Relaxed surfaces of Ca3P2 (P-3m1)

Miller indices refer to the conventional cell with roughly a = 4.5 Å, c = 7.1 Å. A slab's termination, or an adsorbate's site, needn't be the most stable one. Unless it was free, the lattice is the bulk crystal's, which may come from another functional.

A (0001) slab (6 Ca and 4 P atoms), relaxed in r2SCAN:
10
Lattice="4.6706 0 0 -2.3353 4.0449 0 0 0 26.8076" pbc="T T F"
Ca 0 2.697 7.523
P 2.335 1.348 8.283
Ca 0 0 9.902
P 0 2.697 11.512
Ca 2.335 1.348 12.279
Ca 0 2.697 14.529
P 2.335 1.348 15.296
Ca 0 0 16.906
P 0 2.697 18.525
Ca 2.335 1.348 19.285

A (01-11) slab (12 Ca and 8 P atoms), relaxed in r2SCAN:
20
Lattice="4.6706 0 0 -2.3353 8.0985 0 0 0 27.8218" pbc="T T F"
Ca 2.335 4.59 7.565
P 0 5.98 8.267
Ca 0 0.115 8.761
P 2.335 2.079 8.983
Ca 0 3.411 9.823
Ca 0 6.672 11.005
P 2.335 8.03 11.787
Ca 2.335 2.017 12.134
P 0 4.086 12.544
Ca 2.335 5.418 13.32
Ca 0 0.643 14.502
P 2.335 1.975 15.278
Ca 0 4.044 15.688
P 2.335 6.129 16.035
Ca 0 7.487 16.817
Ca 2.335 2.65 17.999
P 0 3.982 18.839
Ca 2.335 5.946 19.061
P 2.335 0.081 19.555
Ca 0 1.471 20.257

A (10-11) slab (24 Ca and 16 P atoms), relaxed in r2SCAN with the first 14 atoms held:
40
Lattice="4.6706 0 0 0 16.1971 0 0 0 29.0839" pbc="T T F"
P 2.335 1.312 12.567
P 0 9.41 12.567
P 0 4.784 13.013
P 2.335 12.883 13.013
Ca 0 2.038 14.542
Ca 0 7.396 14.518
Ca 2.335 10.136 14.542
Ca 2.335 15.495 14.518
Ca 2.335 4.778 14.565
Ca 0 12.877 14.565
P 2.335 7.39 16.071
P 0 15.489 16.071
P 2.335 2.764 16.517
P 0 10.862 16.517
Ca 2.335 4.772 8.092
Ca 2.335 13.698 8.212
Ca 0 9.356 8.533
P 2.335 11.143 9.063
P 2.335 7.322 9.173
P 0 3.789 9.299
P 0 14.785 9.528
Ca 0 6.438 10.623
Ca 0 1.31 10.661
Ca 0 12.087 10.996
Ca 2.335 9.291 11.153
Ca 2.335 14.953 11.216
Ca 2.335 3.871 11.354
Ca 0 8.303 17.73
Ca 0 2.883 17.931
Ca 0 13.418 17.868
Ca 2.335 0.087 18.088
Ca 2.335 10.865 18.423
Ca 2.335 5.736 18.461
P 2.335 13.586 19.556
P 2.335 8.385 19.785
P 0 4.853 19.91
P 0 1.032 20.021
Ca 2.335 2.819 20.551
Ca 0 14.674 20.872
Ca 0 7.402 20.992

A (01-12) slab (36 Ca and 24 P atoms), relaxed in r2SCAN with the first 30 atoms held:
60
Lattice="9.3412 0 0 0 10.7084 0 0 0 30.9211" pbc="T T F"
P 2.335 8.188 12.474
P 7.006 8.188 12.474
Ca 0 2.511 12.846
Ca 4.671 2.511 12.846
Ca 0 6.111 12.81
Ca 4.671 6.111 12.81
Ca 0 9.712 12.775
Ca 4.671 9.712 12.775
P 2.335 4.035 13.147
P 7.006 4.035 13.147
P 0 0.536 15.124
P 4.671 0.536 15.124
Ca 2.335 2.059 15.425
Ca 7.006 2.059 15.425
Ca 2.335 5.567 15.496
Ca 7.006 5.567 15.496
Ca 2.335 9.167 15.461
Ca 7.006 9.167 15.461
P 0 7.09 15.797
P 4.671 7.09 15.797
P 2.335 3.591 17.774
P 7.006 3.591 17.774
Ca 0 1.515 18.111
Ca 4.671 1.515 18.111
Ca 0 5.115 18.075
Ca 4.671 5.115 18.075
Ca 0 8.623 18.146
Ca 4.671 8.623 18.146
P 2.335 10.146 18.448
P 7.006 10.146 18.448
Ca 0 6.506 7.599
Ca 4.671 7.154 7.711
Ca 0 10.045 7.817
P 2.133 8.289 7.899
P 7.208 8.289 7.899
P 4.671 5.127 9.8
P 0 4.889 9.91
Ca 2.49 10.052 10.128
Ca 6.851 10.052 10.128
Ca 2.416 3.125 10.226
Ca 6.925 3.125 10.226
Ca 2.272 6.544 10.205
Ca 7.069 6.544 10.205
P 0 0.842 10.334
P 4.671 1.024 10.541
P 4.671 6.602 20.38
P 0 6.784 20.587
Ca 2.272 1.082 20.716
Ca 7.069 1.082 20.716
Ca 2.416 4.5 20.695
Ca 6.925 4.5 20.695
Ca 2.49 8.283 20.793
Ca 6.851 8.283 20.793
P 0 2.737 21.011
P 4.671 2.499 21.121
P 2.133 10.045 23.022
P 7.208 10.045 23.022
Ca 0 8.29 23.105
Ca 4.671 0.472 23.21
Ca 0 1.12 23.322
